Relaxed crystal structures

C3H3S2Br (Fmm2), relaxed in r2SCAN+D4:
{"group": "Fmm2", "cell": {"a": 7.14, "b": 9.315, "c": 9.272}, "sites": [["S", "8c", 0, 0.1087, 0.5], ["C", "8c", 0, 0.1246, 0.3197], ["C", "4a", 0, 0, 0.2395], ["H", "4a", 0, 0, 0.1222], ["H", "8c", 0, 0.2346, 0.2804], ["Br", "4a", 0, 0, 0.8463]]}

C2NS2Br3 (Cm), relaxed in r2SCAN+D4:
{"group": "Cm", "cell": {"a": 10.496, "b": 6.961, "c": 6.988, "beta": 127.21}, "sites": [["C", "2a", 0, 0, 0], ["C", "2a", 0.0289, 0, 0.2256], ["N", "2a", 0.1773, 0, 0.4189], ["S", "2a", 0.1651, 0, 0.0118], ["S", "2a", 0.3129, 0, 0.3789], ["Br", "2a", 0.506, 0, 0.1649], ["Br", "2a", 0.8007, 0, 0.7012], ["Br", "2a", 0.8588, 0, 0.2451]]}

C2N2S2 (C2), relaxed in r2SCAN+D4:
{"group": "C2", "cell": {"a": 11.757, "b": 5.204, "c": 3.942, "beta": 88.54}, "sites": [["S", "4c", 0.0832, 0, 0.9006], ["C", "4c", 0.137, 0.2523, 0.1089], ["N", "4c", 0.1754, 0.4282, 0.2464]]}

(CH3N2S)(SCN) (P1), relaxed in r2SCAN+D4:
{"group": "P1", "cell": {"a": 4.069, "b": 5.358, "c": 7.398, "alpha": 99.17, "beta": 72.59, "gamma": 73.44}, "sites": [["S", "1a", 0.3, 0.5, 0.5], ["S", "1a", 0.4246, 0.1691, 0.1726], ["N", "1a", 0.2172, 0.7159, 0.7568], ["C", "1a", 0.5442, 0.2237, 0.5454], ["N", "1a", 0.7069, 0.0387, 0.5857], ["C", "1a", 0.596, 0.3518, 0.0415], ["N", "1a", 0.7198, 0.4786, -0.0564], ["H", "1a", 0.1459, 0.9109, 0.7494], ["H", "1a", 0.443, 0.6613, 0.7971], ["H", "1a", 0.0049, 0.681, 0.8549]]}

(CH5N)(C2N2S3) (P1), relaxed in r2SCAN+D4:
{"group": "P1", "cell": {"a": 4.699, "b": 4.579, "c": 10.187, "alpha": 89.53, "beta": 75.84, "gamma": 79.94}, "sites": [["S", "1a", 0.5, 0.5, 0.4], ["S", "1a", 0.3841, 0.2535, 0.5824], ["S", "1a", 0.548, 0.4311, 0.7277], ["N", "1a", 0.6354, 0.6988, 0.1773], ["C", "1a", 0.8155, 0.2632, 0.3308], ["N", "1a", 0.0302, 0.0968, 0.28], ["C", "1a", 0.2585, 0.6954, 0.8034], ["N", "1a", 0.0667, 0.8803, 0.8603], ["C", "1a", 0.6086, 0.5067, 0.0694], ["H", "1a", 0.4676, 0.8776, 0.1969], ["H", "1a", 0.8339, 0.7694, 0.157], ["H", "1a", 0.6237, 0.6216, -0.0258], ["H", "1a", 0.7866, 0.3134, 0.0519], ["H", "1a", 0.3949, 0.4312, 0.0987]]}

(CH5N)(C2N2S3) (P1), relaxed in r2SCAN+D4:
{"group": "P1", "cell": {"a": 5.63, "b": 5.779, "c": 8.173, "alpha": 114.56, "beta": 117.77, "gamma": 71.92}, "sites": [["S", "1a", 0.5, 0.5, 0.5], ["S", "1a", 0.5403, 0.5451, 0.8731], ["S", "1a", 0.8956, 0.33, 0.5667], ["C", "1a", 0.8046, 0.6947, 1.003], ["N", "1a", -0.007, 0.8064, 1.1004], ["C", "1a", 0.8713, 0.0183, 0.5023], ["N", "1a", 0.8699, 0.8003, 0.4589], ["N", "1a", 0.4307, 0.4785, 0.2493], ["C", "1a", 0.3551, 0.228, 0.102], ["H", "1a", 0.269, 0.6274, 0.2117], ["H", "1a", 0.5978, 0.5224, 0.2548], ["H", "1a", 0.3143, 0.2345, 0.9599], ["H", "1a", 0.5226, 0.0773, 0.1368], ["H", "1a", 0.1762, 0.1936, 0.1023]]}

(C2H7N)(C2N2S4) (P1), relaxed in r2SCAN+D4:
{"group": "P1", "cell": {"a": 5.061, "b": 5.805, "c": 10.467, "alpha": 70.06, "beta": 90.43, "gamma": 64.01}, "sites": [["S", "1a", 0.5, 0.5, 0.4], ["S", "1a", 0.5367, 0.179, 0.6019], ["S", "1a", 0.7061, 0.2698, 0.7415], ["S", "1a", 0.3526, 0.6252, 0.7552], ["C", "1a", 0.1843, 0.4839, 0.8703], ["N", "1a", 0.0637, 0.3903, 0.95], ["C", "1a", 0.8345, 0.3011, 0.3725], ["N", "1a", 1.0636, 0.171, 0.3476], ["N", "1a", 0.4793, 0.8217, 0.1855], ["C", "1a", 0.4733, 0.7263, 0.0743], ["C", "1a", 0.7095, 0.9052, 0.192], ["H", "1a", 0.2773, 0.9783, 0.1814], ["H", "1a", 0.4444, 0.8842, -0.0266], ["H", "1a", 0.6837, 0.5421, 0.09], ["H", "1a", 0.2903, 0.6753, 0.0742], ["H", "1a", 0.6894, 1.0675, 0.0943], ["H", "1a", 0.9285, 0.7254, 0.2144], ["H", "1a", 0.6908, 0.9821, 0.2746]]}

(C3H7N)(C2N2S4) (P1), relaxed in r2SCAN+D4:
{"group": "P1", "cell": {"a": 5.116, "b": 5.678, "c": 10.576, "alpha": 74.22, "beta": 91.39, "gamma": 62.71}, "sites": [["S", "1a", 0.5, 0.5, 0.374], ["S", "1a", 0.5442, 0.1837, 0.5638], ["S", "1a", 0.7362, 0.2648, 0.7024], ["S", "1a", 0.3974, 0.6158, 0.7417], ["C", "1a", 0.2415, 0.465, 0.8495], ["N", "1a", 0.1285, 0.3639, 0.9231], ["C", "1a", 0.8474, 0.3059, 0.3514], ["N", "1a", 0.0863, 0.1778, 0.331], ["N", "1a", 0.4938, 0.8142, 0.1778], ["C", "1a", 0.6242, 0.7258, 0.0636], ["C", "1a", 0.6985, 0.9277, 0.1925], ["C", "1a", 0.8674, 0.805, 0.0875], ["H", "1a", 0.2746, 0.9596, 0.1574], ["H", "1a", 1.0872, 0.6244, 1.129], ["H", "1a", 0.8822, -0.0458, 1.0021], ["H", "1a", 0.7027, 0.5052, 0.0778], ["H", "1a", 0.4699, 0.8518, 0.9693], ["H", "1a", 0.5803, 0.1551, 0.1632], ["H", "1a", 0.8229, 0.8442, 0.2937]]}

(C2H7N)(C2N2S4) (P1), relaxed in r2SCAN+D4:
{"group": "P1", "cell": {"a": 5.358, "b": 6.852, "c": 7.349, "alpha": 103.57, "beta": 91.39, "gamma": 86.86}, "sites": [["S", "1a", 0.5, 0.4, 0.4], ["S", "1a", 0.3645, 0.1282, 0.463], ["S", "1a", 0.56, 0.0744, 0.6892], ["S", "1a", 0.3034, 0.137, 0.9068], ["C", "1a", 1.1661, -0.0849, 0.8559], ["N", "1a", 1.0745, -0.2392, 0.8179], ["C", "1a", 0.7386, 0.2756, 0.2728], ["N", "1a", 0.9043, 0.1904, 0.1836], ["N", "1a", 0.6644, 0.661, 0.2648], ["C", "1a", 0.6077, 0.6244, 0.0649], ["C", "1a", 0.9247, 0.7054, 0.31], ["H", "1a", 0.5511, 0.7764, 0.3352], ["H", "1a", 0.6524, 0.7521, 0.008], ["H", "1a", 0.7207, 0.494, -0.0092], ["H", "1a", 0.4102, 0.5967, 0.04], ["H", "1a", -0.0237, 0.8372, 0.2619], ["H", "1a", 0.0432, 0.5764, 0.2403], ["H", "1a", 0.9553, 0.7308, 0.4608]]}

(C2H7N)(C2N2S4) (P1), relaxed in r2SCAN+D4:
{"group": "P1", "cell": {"a": 5.493, "b": 7.969, "c": 9.323, "alpha": 124.46, "beta": 53.64, "gamma": 94.87}, "sites": [["S", "1a", 0.2843, 0.8421, 0.9157], ["S", "1a", 0.0053, 0.4507, 0.5941], ["C", "1a", 0.0068, 0.7676, 1.0455], ["N", "1a", -0.2015, 0.7185, 1.1434], ["S", "1a", 0.3, 0.6, 0.5], ["S", "1a", 0.3126, 0.1341, 0.4117], ["C", "1a", 0.3967, 0.1954, 0.5782], ["N", "1a", 0.4642, 0.2285, 0.6863], ["N", "1a", 0.4145, 0.4985, 0.2261], ["C", "1a", 0.6223, 0.2619, 0.0334], ["C", "1a", 1.1324, 0.559, 0.2559], ["H", "1a", 0.5641, 0.5894, 0.1902], ["H", "1a", 0.6959, 0.2213, -0.1233], ["H", "1a", 0.8344, 0.2297, 0.012], ["H", "1a", 0.4818, 0.1663, 0.0711], ["H", "1a", 1.2226, 0.5007, 0.0894], ["H", "1a", 0.9689, 0.4804, 0.3113], ["H", "1a", 1.0061, 0.7366, 0.3856]]}

(CH5N)(C2N2S4) (P1), relaxed in r2SCAN+D4:
{"group": "P1", "cell": {"a": 4.782, "b": 5.788, "c": 10.022, "alpha": 63.88, "beta": 76.46, "gamma": 66.91}, "sites": [["S", "1a", 0.5, 0.5, 0.4], ["S", "1a", 0.376, 0.1957, 0.6141], ["S", "1a", 0.4416, 0.3039, 0.7665], ["S", "1a", 0.0724, 0.6625, 0.7555], ["C", "1a", 0.8271, 0.5431, 0.8936], ["N", "1a", 0.6488, 0.4729, 0.9891], ["C", "1a", 0.8312, 0.2786, 0.3661], ["N", "1a", 0.063, 0.1317, 0.3386], ["N", "1a", 0.6272, 0.8122, 0.1662], ["C", "1a", 0.938, 0.815, 0.1177], ["H", "1a", 0.4834, 0.9869, 0.1779], ["H", "1a", 0.5434, 0.7734, 0.0973], ["H", "1a", 0.96, 0.9513, 0.0009], ["H", "1a", 0.0913, 0.6102, 0.1312], ["H", "1a", 1.0049, 0.8846, 0.1863]]}

C2H3N2S2 (P1), relaxed in r2SCAN+D3:
{"group": "P1", "cell": {"a": 4.592, "b": 6.881, "c": 9.325, "alpha": 75.81, "beta": 97.36, "gamma": 65.99}, "sites": [["S", "1a", 0.4, 0.3, 0.42], ["S", "1a", 0.4667, 0.0391, 0.6774], ["S", "1a", 0.6033, 0.2164, 0.7879], ["S", "1a", 0.185, 0.5354, 0.742], ["C", "1a", 0.038, 0.4837, 0.8943], ["N", "1a", -0.0576, 0.4496, 1.0031], ["C", "1a", 0.736, 0.0911, 0.4058], ["N", "1a", 0.9612, -0.0531, 0.3895], ["N", "1a", 0.3835, 0.5031, 0.2399], ["C", "1a", 0.4928, 0.6516, 0.2423], ["N", "1a", 0.6824, 0.6328, 0.3689], ["C", "1a", 0.3995, 0.8472, 0.1031], ["H", "1a", 0.7231, 0.5148, 0.4686], ["H", "1a", 0.7607, 0.7503, 0.3715], ["H", "1a", 0.3425, 0.81, -0.0007], ["H", "1a", 0.597, 0.896, 0.0993], ["H", "1a", 0.1829, 0.9898, 0.1082], ["H", "1a", 0.2349, 0.5207, 0.142]]}

(C3H4N2)(C2N2S4) (P1), relaxed in r2SCAN+D3:
{"group": "P1", "cell": {"a": 4.594, "b": 5.058, "c": 11.885, "alpha": 96.54, "beta": 101.77, "gamma": 73.91}, "sites": [["S", "1a", 0.4, 0.4, 0.45], ["S", "1a", 0.2904, 0.3341, 0.6103], ["S", "1a", 0.5129, 0.5446, 0.7365], ["S", "1a", 0.1936, 0.9194, 0.7759], ["C", "1a", 1.0663, 0.8217, 0.8827], ["N", "1a", 0.9707, 0.7611, 0.9565], ["C", "1a", 0.6981, 0.1161, 0.4577], ["N", "1a", 0.9049, -0.0789, 0.4655], ["N", "1a", 0.5478, 0.3871, 0.2583], ["C", "1a", 0.6963, 0.5448, 0.2249], ["N", "1a", 0.6965, 0.5005, 0.1108], ["C", "1a", 0.5417, 0.3036, 0.0694], ["C", "1a", 0.4495, 0.2351, 0.162], ["H", "1a", 0.805, 0.6882, 0.2798], ["H", "1a", 0.7981, 0.594, 0.0643], ["H", "1a", 0.5104, 0.2334, 0.98], ["H", "1a", 0.3178, 0.0907, 0.1652]]}

(CH4N2)(C2N2S4) (P1), relaxed in r2SCAN+D3:
{"group": "P1", "cell": {"a": 4.166, "b": 6.609, "c": 11.223, "alpha": 70.94, "beta": 105.94, "gamma": 64.46}, "sites": [["S", "1a", 0.407, 0.271, 0.448], ["S", "1a", 0.5672, 0.007, 0.6753], ["S", "1a", 0.8437, 0.1116, 0.7937], ["S", "1a", 0.3805, 0.4479, 0.7759], ["C", "1a", 0.3889, 0.3126, 0.9326], ["N", "1a", 1.3878, 0.2259, 0.0408], ["C", "1a", 0.797, 0.0251, 0.4575], ["N", "1a", 1.0654, 0.8539, 0.4635], ["N", "1a", 0.3175, 0.4881, 0.2283], ["C", "1a", 0.3876, 0.6656, 0.1934], ["N", "1a", 0.4159, 0.7874, 0.2648], ["H", "1a", 0.4297, 0.7255, 0.0995], ["H", "1a", 0.3566, 0.7617, 0.3484], ["H", "1a", 0.4471, 0.9335, 0.2226], ["H", "1a", 0.3297, 0.4044, 0.1666]]}

(CH4N2)(C2N2S4) (P1), relaxed in r2SCAN+D4:
{"group": "P1", "cell": {"a": 4.194, "b": 6.63, "c": 11.225, "alpha": 71.03, "beta": 105.82, "gamma": 64.33}, "sites": [["S", "1a", 0.407, 0.271, 0.448], ["S", "1a", 0.5655, 0.0084, 0.6748], ["S", "1a", 0.8396, 0.1129, 0.793], ["S", "1a", 0.3794, 0.4475, 0.7762], ["C", "1a", 0.3871, 0.3117, 0.9326], ["N", "1a", 0.3855, 0.2249, 0.0405], ["C", "1a", 0.7959, 0.0261, 0.4574], ["N", "1a", 0.0633, 0.8556, 0.4632], ["N", "1a", 0.3195, 0.4874, 0.2287], ["C", "1a", 0.3884, 0.6645, 0.1938], ["N", "1a", 0.4145, 0.7869, 0.2648], ["H", "1a", 0.4312, 0.724, 0.1001], ["H", "1a", 0.3541, 0.7619, 0.348], ["H", "1a", 0.4447, 0.9327, 0.2226], ["H", "1a", 0.3325, 0.4038, 0.1671]]}
